Relaxed surfaces of Fe11Co2Pd3 (Pm-3m)

Miller indices refer to the conventional cell with roughly a = 5.9 Å. A slab's termination, or an adsorbate's site, needn't be the most stable one. Unless it was free, the lattice is the bulk crystal's, which may come from another functional.

A (110) slab (6 Co, 33 Fe and 9 Pd atoms, net moment 111.8 μB), relaxed in r2SCAN with the first 16 atoms held:
48
Lattice="5.8546 0 0 0 8.2796 0 0 0 24.6792" pbc="T T F"
Fe 0 2.07 11.329
Pd 2.927 2.07 11.329
Fe 1.429 4.14 11.28
Fe 4.426 4.14 11.28
Fe 0 6.21 11.329
Pd 2.927 6.21 11.329
Fe 1.429 0 11.379
Fe 4.426 0 11.379
Co 0 0 13.399
Fe 2.927 0 13.399
Fe 1.429 2.02 13.399
Fe 4.426 2.02 13.399
Pd 0 4.14 13.399
Co 2.927 4.14 13.399
Fe 1.429 6.259 13.399
Fe 4.426 6.259 13.399
Fe 1.441 0 7.166
Fe 4.413 0 7.166
Pd 2.927 2.084 7.189
Pd 2.927 6.196 7.189
Fe 0 2.063 7.282
Fe 1.373 4.14 7.261
Fe 4.482 4.14 7.261
Fe 0 6.216 7.282
Fe 1.443 2.122 9.239
Fe 4.411 2.122 9.239
Fe 1.443 6.158 9.239
Fe 4.411 6.158 9.239
Pd 0 0 9.276
Co 2.927 0 9.257
Co 0 4.14 9.279
Fe 2.927 4.14 9.251
Fe 1.414 0 15.438
Fe 4.441 0 15.438
Fe 0 2.06 15.482
Pd 2.927 2.065 15.463
Fe 1.437 4.14 15.521
Fe 4.418 4.14 15.521
Fe 0 6.22 15.482
Pd 2.927 6.215 15.463
Co 2.927 0 17.344
Co 0 4.14 17.389
Pd 0 0 17.527
Fe 2.927 4.14 17.472
Fe 1.442 2.127 17.563
Fe 4.413 2.127 17.563
Fe 1.442 6.153 17.563
Fe 4.413 6.153 17.563

A (100) slab (4 Co, 22 Fe and 6 Pd atoms, net moment 75.1 μB), relaxed in r2SCAN with the first 16 atoms held:
32
Lattice="5.8546 0 0 0 5.8546 0 0 0 24.4903" pbc="T T F"
Fe 1.429 1.429 9.997
Fe 4.426 1.429 9.997
Fe 1.429 4.426 9.997
Fe 4.426 4.426 9.997
Fe 0 0 11.496
Pd 2.927 0 11.496
Pd 0 2.927 11.496
Co 2.927 2.927 11.496
Fe 1.429 1.429 12.995
Fe 4.426 1.429 12.995
Fe 1.429 4.426 12.995
Fe 4.426 4.426 12.995
Co 0 0 14.423
Fe 2.927 0 14.423
Fe 0 2.927 14.423
Pd 2.927 2.927 14.423
Fe 1.313 1.313 7.189
Fe 4.541 1.313 7.189
Fe 1.313 4.541 7.189
Fe 4.541 4.541 7.189
Pd 2.927 2.927 8.467
Co 0 0 8.64
Fe 2.927 0 8.558
Fe 0 2.927 8.558
Fe 1.43 1.43 15.895
Fe 4.425 1.43 15.895
Fe 1.43 4.425 15.895
Fe 4.425 4.425 15.895
Fe 0 0 17.239
Co 2.927 2.927 17.172
Pd 2.927 0 17.34
Pd 0 2.927 17.34

A (210) slab (8 Co, 44 Fe and 12 Pd atoms, net moment 150.7 μB), relaxed in r2SCAN with the first 28 atoms held:
64
Lattice="5.8546 0 0 0 13.0912 0 0 0 24.6901" pbc="T T F"
Pd 0 1.309 10.366
Co 2.927 1.309 10.366
Fe 0 7.855 10.366
Pd 2.927 7.855 10.366
Fe 1.429 3.32 11.036
Fe 4.426 3.32 11.036
Fe 1.429 9.834 10.973
Fe 4.426 9.834 10.973
Co 0 5.236 11.675
Fe 2.927 5.236 11.675
Fe 0 11.782 11.675
Pd 2.927 11.782 11.675
Fe 1.429 7.153 12.314
Fe 4.426 7.153 12.314
Fe 1.429 0.639 12.376
Fe 4.426 0.639 12.376
Fe 0 2.618 12.984
Pd 2.927 2.618 12.984
Pd 0 9.164 12.984
Co 2.927 9.164 12.984
Fe 1.429 4.598 13.591
Fe 4.426 4.598 13.591
Fe 1.429 11.175 13.654
Fe 4.426 11.175 13.654
Co 0 0 14.293
Fe 2.927 0 14.293
Fe 0 6.546 14.293
Pd 2.927 6.546 14.293
Fe 1.34 10.969 7.273
Fe 4.514 10.969 7.273
Pd 2.927 12.998 7.726
Pd 0 6.535 7.838
Fe 0 12.984 7.826
Co 2.927 6.545 8.004
Fe 1.498 8.553 8.325
Fe 4.357 8.553 8.325
Fe 1.455 1.923 8.372
Fe 4.4 1.923 8.372
Pd 2.927 3.887 8.993
Fe 0 3.906 9.073
Co 0 10.415 9.108
Fe 2.927 10.426 9.061
Fe 1.441 12.383 9.673
Fe 4.414 12.383 9.673
Fe 1.449 5.838 9.773
Fe 4.406 5.838 9.773
Fe 1.409 1.95 14.915
Fe 4.446 1.95 14.915
Fe 1.469 8.539 14.966
Fe 4.385 8.539 14.966
Co 2.927 3.974 15.5
Fe 0 10.527 15.613
Pd 0 3.982 15.653
Pd 2.927 10.598 15.681
Fe 1.429 5.965 16.289
Fe 4.425 5.965 16.289
Fe 1.347 12.549 16.25
Fe 4.507 12.549 16.25
Co 0 7.907 16.722
Fe 0 1.437 16.751
Pd 2.927 1.388 16.843
Fe 2.927 7.909 16.817
Fe 1.364 9.712 17.441
Fe 4.49 9.712 17.441

A (111) slab (8 Co, 44 Fe and 12 Pd atoms, net moment 149.8 μB), relaxed in r2SCAN with the first 20 atoms held:
64
Lattice="8.2796 0 0 4.1398 7.1703 0 0 0 27.7194" pbc="T T F"
Fe 0 0 12.088
Fe 6.259 3.614 12.17
Fe 10.3 3.614 12.17
Fe 8.28 7.113 12.17
Pd 2.07 1.195 12.994
Pd 6.21 1.195 12.994
Pd 4.14 4.78 12.994
Co 8.28 4.78 12.994
Fe 8.28 2.447 13.819
Fe 6.259 5.947 13.819
Fe 10.3 5.947 13.819
Fe 4.14 2.39 13.9
Co 0 0 14.684
Fe 4.14 0 14.684
Fe 2.07 3.585 14.684
Fe 6.21 3.585 14.684
Fe 2.12 1.224 15.55
Fe 6.16 1.224 15.55
Fe 4.14 4.723 15.55
Fe 8.28 4.78 15.469
Fe 0 0 7.395
Fe 2.043 1.179 8.094
Fe 6.237 1.179 8.094
Fe 4.14 4.811 8.094
Co 8.28 4.78 8.146
Fe 8.28 2.302 8.829
Fe 6.133 6.019 8.829
Fe 10.426 6.019 8.829
Fe 4.14 2.39 8.971
Pd 6.241 3.603 9.485
Pd 10.318 3.603 9.485
Pd 8.28 7.134 9.485
Co 0 0 9.712
Fe 2.043 1.18 10.46
Fe 6.236 1.18 10.46
Fe 4.14 4.811 10.46
Fe 8.28 4.78 10.543
Fe 8.28 2.396 11.32
Fe 6.215 5.972 11.32
Fe 10.344 5.972 11.32
Co 4.14 2.39 11.355
Co 4.14 2.39 16.396
Pd 8.28 2.393 16.385
Pd 6.212 5.974 16.385
Pd 10.347 5.974 16.385
Fe 0 0 17.217
Fe 4.14 0.045 17.217
Fe 2.109 3.563 17.217
Fe 6.171 3.563 17.217
Co 8.28 4.78 18.024
Fe 2.052 1.185 18.058
Fe 6.228 1.185 18.058
Fe 4.14 4.801 18.058
Fe 4.14 2.39 18.983
Fe 8.28 2.352 19.007
Fe 6.177 5.994 19.007
Fe 10.383 5.994 19.007
Co 0 0 19.566
Pd 4.14 0.004 19.707
Pd 2.073 3.583 19.707
Pd 6.207 3.583 19.707
Fe 1.917 1.107 20.426
Fe 6.363 1.107 20.426
Fe 4.14 4.957 20.426

A (211) slab (10 Co, 55 Fe and 15 Pd atoms, net moment 187.4 μB), relaxed in r2SCAN with the first 32 atoms held:
80
Lattice="8.2796 0 0 0 10.1404 0 0 0 25.1216" pbc="T T F"
Fe 0 2.555 10.696
Pd 0 0 10.754
Co 4.14 0 10.754
Fe 4.14 2.474 10.754
Fe 0 5.07 10.754
Co 4.14 5.07 10.754
Fe 0 7.585 10.811
Fe 4.14 7.666 10.754
Fe 2.12 0.825 11.92
Fe 6.16 0.825 11.92
Pd 2.07 3.38 11.949
Pd 6.21 3.38 11.949
Fe 2.07 8.45 11.949
Fe 6.21 8.45 11.949
Fe 2.02 5.936 11.978
Fe 6.259 5.936 11.978
Co 0 1.69 13.144
Fe 4.14 1.69 13.144
Fe 0 4.286 13.144
Co 0 6.76 13.144
Pd 4.14 6.76 13.144
Fe 0 9.235 13.144
Fe 4.14 9.316 13.087
Fe 4.14 4.205 13.201
Pd 2.07 0 14.339
Pd 6.21 0 14.339
Fe 2.07 5.07 14.339
Fe 6.21 5.07 14.339
Fe 2.02 7.585 14.31
Fe 6.259 7.585 14.31
Fe 2.12 2.555 14.368
Fe 6.16 2.555 14.368
Fe 1.988 7.435 7.215
Fe 6.291 7.435 7.215
Pd 2.043 9.971 7.235
Pd 6.237 9.971 7.235
Fe 1.941 2.424 7.319
Fe 6.339 2.424 7.319
Fe 2.067 4.959 7.295
Fe 6.213 4.959 7.295
Pd 4.14 3.348 8.238
Fe 4.14 0.808 8.349
Fe 0 0.942 8.293
Fe 0 5.88 8.277
Fe 4.14 5.936 8.297
Fe 4.14 8.411 8.339
Co 0 3.393 8.406
Co 0 8.398 8.428
Fe 2.048 4.19 9.519
Fe 6.232 4.19 9.519
Fe 2.072 1.675 9.56
Fe 6.207 1.675 9.56
Pd 2.071 6.748 9.587
Pd 6.209 6.748 9.587
Fe 2.135 9.31 9.592
Fe 6.145 9.31 9.592
Fe 0 0.86 15.548
Fe 4.14 0.936 15.531
Pd 0 3.397 15.479
Co 4.14 3.403 15.51
Fe 4.14 5.871 15.533
Fe 0 5.96 15.457
Co 4.14 8.447 15.504
Fe 0 8.467 15.536
Fe 2.051 1.705 16.726
Fe 6.228 1.705 16.726
Fe 2.106 4.158 16.775
Fe 6.174 4.158 16.775
Pd 2.051 6.741 16.827
Pd 6.229 6.741 16.827
Fe 2.044 9.303 16.829
Fe 6.235 9.303 16.829
Co 0 5.061 17.631
Co 0 0.076 17.669
Fe 4.14 2.726 17.755
Fe 4.14 5.195 17.779
Fe 4.14 7.744 17.796
Fe 0 7.807 17.82
Pd 4.14 0.171 17.858
Fe 0 2.613 17.859

A (221) slab (12 Co, 66 Fe and 18 Pd atoms, net moment 225.1 μB), relaxed in r2SCAN with the first 36 atoms held:
96
Lattice="8.2796 0 0 4.1398 12.4194 0 0 0 25.9423" pbc="T T F"
Fe 2.02 1.413 11.043
Fe 6.259 1.413 11.043
Fe 4.14 7.639 10.996
Fe 8.28 7.606 11.09
Pd 4.14 2.76 11.519
Co 8.28 2.76 11.519
Fe 6.21 8.97 11.519
Fe 10.349 8.97 11.519
Fe 4.14 10.333 11.949
Fe 2.02 4.107 11.995
Fe 6.259 4.107 11.995
Fe 8.28 10.3 12.042
Co 4.14 5.52 12.495
Fe 8.28 5.52 12.495
Pd 6.21 11.729 12.495
Pd 10.349 11.729 12.495
Fe 8.28 0.74 12.948
Fe 4.14 0.707 13.041
Fe 6.259 6.933 12.995
Fe 10.3 6.933 12.995
Fe 2.07 2.07 13.471
Fe 6.21 2.07 13.471
Pd 4.14 8.28 13.471
Co 8.28 8.28 13.471
Fe 8.28 3.433 13.9
Fe 6.259 9.626 13.947
Fe 10.3 9.626 13.947
Fe 4.14 3.4 13.994
Pd 2.07 4.83 14.446
Pd 6.21 4.83 14.446
Co 4.14 11.039 14.446
Fe 8.28 11.039 14.446
Fe 2.12 0.033 14.946
Fe 6.16 0.033 14.946
Fe 8.28 6.259 14.899
Fe 4.14 6.226 14.993
Fe 2.203 2.956 7.27
Fe 6.077 2.956 7.27
Fe 4.14 9.008 7.416
Pd 8.28 4.237 7.677
Co 4.14 4.244 7.842
Fe 6.177 10.389 7.764
Fe 10.383 10.389 7.764
Fe 2.12 5.603 8.063
Fe 6.16 5.602 8.063
Fe 4.14 11.696 8.141
Fe 8.28 11.802 8.255
Pd 2.049 0.723 8.576
Pd 6.231 0.723 8.576
Fe 4.14 6.891 8.685
Co 8.28 6.855 8.78
Fe 4.14 2.129 8.941
Fe 8.28 2.123 9.036
Fe 6.153 8.247 9.011
Fe 10.407 8.247 9.011
Pd 8.28 9.576 9.44
Fe 2.072 3.48 9.569
Fe 6.208 3.48 9.569
Co 4.14 9.663 9.624
Fe 6.173 11.002 10.044
Fe 10.387 11.002 10.044
Fe 4.14 4.835 10.061
Fe 8.28 4.792 10.097
Fe 8.28 0.014 10.53
Co 4.14 0.006 10.571
Pd 2.072 6.21 10.564
Pd 6.207 6.21 10.564
Co 4.14 1.397 15.39
Pd 8.279 1.392 15.385
Fe 6.201 7.575 15.415
Fe 10.358 7.575 15.414
Fe 8.28 8.915 15.847
Fe 2.104 2.745 15.916
Fe 6.175 2.745 15.916
Fe 4.14 8.969 15.908
Co 8.279 4.128 16.388
Fe 4.14 4.161 16.386
Pd 6.239 10.379 16.522
Pd 10.32 10.38 16.523
Fe 8.28 11.844 16.825
Fe 4.14 11.778 16.857
Fe 2.132 5.549 16.985
Fe 6.147 5.549 16.985
Fe 2.076 0.7 17.278
Fe 6.204 0.7 17.279
Co 4.14 6.919 17.256
Pd 8.279 6.844 17.354
Fe 4.139 2.033 17.72
Fe 8.28 1.992 17.838
Fe 6.145 8.147 17.761
Fe 10.413 8.147 17.76
Fe 4.139 9.608 18.137
Co 8.279 9.572 18.103
Pd 2.068 3.39 18.311
Pd 6.212 3.39 18.31
Fe 4.139 4.966 18.603

A (310) slab (12 Co, 66 Fe and 18 Pd atoms, net moment 225.4 μB), relaxed in r2SCAN with the first 40 atoms held:
96
Lattice="5.8546 0 0 0 18.5137 0 0 0 27.1952" pbc="T T F"
Fe 1.429 1.896 11.746
Fe 4.426 1.896 11.746
Fe 0 6.48 11.724
Pd 2.927 6.48 11.724
Fe 1.429 11.064 11.702
Fe 4.426 11.064 11.702
Fe 0 15.737 11.724
Pd 2.927 15.737 11.724
Co 0 3.703 12.65
Fe 2.927 3.703 12.65
Fe 1.429 8.353 12.605
Fe 4.426 8.353 12.605
Pd 0 12.96 12.65
Co 2.927 12.96 12.65
Fe 1.429 17.566 12.694
Fe 4.426 17.566 12.694
Fe 0 0.926 13.575
Pd 2.927 0.926 13.575
Fe 1.429 5.51 13.553
Fe 4.426 5.51 13.553
Fe 0 10.183 13.575
Pd 2.927 10.183 13.575
Fe 1.429 14.855 13.598
Fe 4.426 14.855 13.598
Fe 1.429 2.799 14.457
Fe 4.426 2.799 14.457
Pd 0 7.405 14.501
Co 2.927 7.405 14.501
Fe 1.429 12.012 14.545
Fe 4.426 12.012 14.545
Co 0 16.662 14.501
Fe 2.927 16.662 14.501
Fe 0 4.628 15.427
Pd 2.927 4.628 15.427
Fe 1.429 9.301 15.449
Fe 4.426 9.301 15.449
Fe 0 13.885 15.427
Pd 2.927 13.885 15.427
Fe 1.429 18.469 15.405
Fe 4.426 18.469 15.405
Fe 1.357 15.56 7.307
Fe 4.497 15.56 7.307
Pd 2.927 17.509 8.005
Fe 1.299 13.047 8.082
Fe 4.555 13.047 8.082
Fe 0 17.469 8.113
Fe 1.452 0.899 8.918
Fe 4.402 0.899 8.918
Fe 2.927 14.721 8.978
Fe 1.294 10.014 9.056
Fe 4.561 10.014 9.056
Co 0 14.765 9.064
Pd 2.927 11.929 9.757
Fe 0 2.724 9.939
Pd 2.927 2.753 9.893
Fe 1.297 7.542 9.907
Fe 4.557 7.542 9.907
Fe 0 11.99 9.873
Fe 1.451 16.617 9.852
Fe 4.404 16.617 9.852
Fe 1.381 4.61 10.814
Fe 4.473 4.61 10.814
Fe 2.927 9.236 10.782
Fe 1.475 13.839 10.794
Fe 4.379 13.839 10.794
Pd 0 18.509 10.812
Co 2.927 18.511 10.796
Co 0 9.267 10.875
Co 2.927 1.875 16.244
Co 0 11.109 16.318
Fe 2.927 11.116 16.328
Pd 0 1.863 16.384
Fe 1.429 6.466 16.396
Fe 4.426 6.466 16.396
Fe 1.431 15.783 16.362
Fe 4.424 15.783 16.362
Fe 0 17.634 17.15
Pd 2.927 8.343 17.24
Fe 1.416 3.765 17.316
Fe 4.438 3.765 17.316
Fe 0 8.348 17.287
Fe 1.426 12.94 17.28
Fe 4.428 12.94 17.28
Pd 2.927 17.606 17.251
Co 2.927 14.76 18.033
Co 0 5.633 18.076
Fe 2.927 5.6 18.119
Fe 1.438 10.243 18.161
Fe 4.416 10.243 18.161
Pd 0 14.813 18.2
Fe 0 12.024 19.006
Fe 1.454 7.364 19.096
Fe 4.401 7.364 19.096
Pd 2.927 12.066 19.112
Co 2.927 9.254 19.786
Pd 0 9.263 19.981

A (100) slab (8 Co, 44 Fe and 12 Pd atoms, net moment 150.8 μB), relaxed in r2SCAN:
64
Lattice="5.8546 0 0 0 11.7091 0 0 0 25.9891" pbc="T T F"
Pd 2.927 11.673 7.227
Pd 0 8.738 7.261
Fe 0 11.611 7.312
Co 2.927 8.808 7.425
Fe 1.345 1.439 8.593
Fe 4.51 1.439 8.593
Fe 1.517 7.185 8.599
Fe 4.338 7.185 8.599
Fe 1.302 4.553 8.659
Fe 4.552 4.553 8.659
Fe 1.416 10.266 8.678
Fe 4.438 10.266 8.678
Pd 2.927 2.959 9.937
Fe 0 2.962 10.033
Co 0 0.019 10.104
Fe 2.927 0.033 10.066
Fe 2.927 5.837 10.07
Co 0 5.882 10.107
Fe 0 8.748 10.097
Pd 2.927 8.766 10.123
Fe 1.457 1.452 11.462
Fe 4.397 1.452 11.462
Fe 1.444 4.411 11.488
Fe 4.41 4.411 11.488
Fe 1.427 7.288 11.521
Fe 4.427 7.288 11.521
Fe 1.423 10.28 11.499
Fe 4.432 10.28 11.499
Fe 0 0.002 12.998
Pd 0 2.924 12.962
Co 2.927 2.929 12.968
Fe 0 5.856 12.991
Pd 2.927 5.853 12.998
Pd 0 8.779 13.027
Co 2.927 8.784 13.021
Pd 2.927 11.707 12.991
Fe 1.427 1.433 14.468
Fe 4.427 1.433 14.468
Fe 1.423 4.425 14.49
Fe 4.432 4.425 14.49
Fe 1.457 7.307 14.527
Fe 4.397 7.307 14.527
Fe 1.444 10.266 14.502
Fe 4.41 10.266 14.502
Co 0 0.028 15.882
Fe 0 2.894 15.892
Pd 2.927 2.911 15.866
Co 0 5.874 15.885
Fe 2.927 5.888 15.923
Fe 2.927 11.691 15.919
Fe 0 8.817 15.956
Pd 2.927 8.814 16.053
Fe 1.416 4.411 17.311
Fe 4.438 4.411 17.311
Fe 1.302 10.407 17.33
Fe 4.552 10.407 17.33
Fe 1.517 1.33 17.391
Fe 4.338 1.33 17.391
Fe 1.345 7.294 17.396
Fe 4.51 7.294 17.396
Co 2.927 2.953 18.565
Pd 0 2.884 18.728
Fe 0 5.757 18.677
Pd 2.927 5.818 18.762
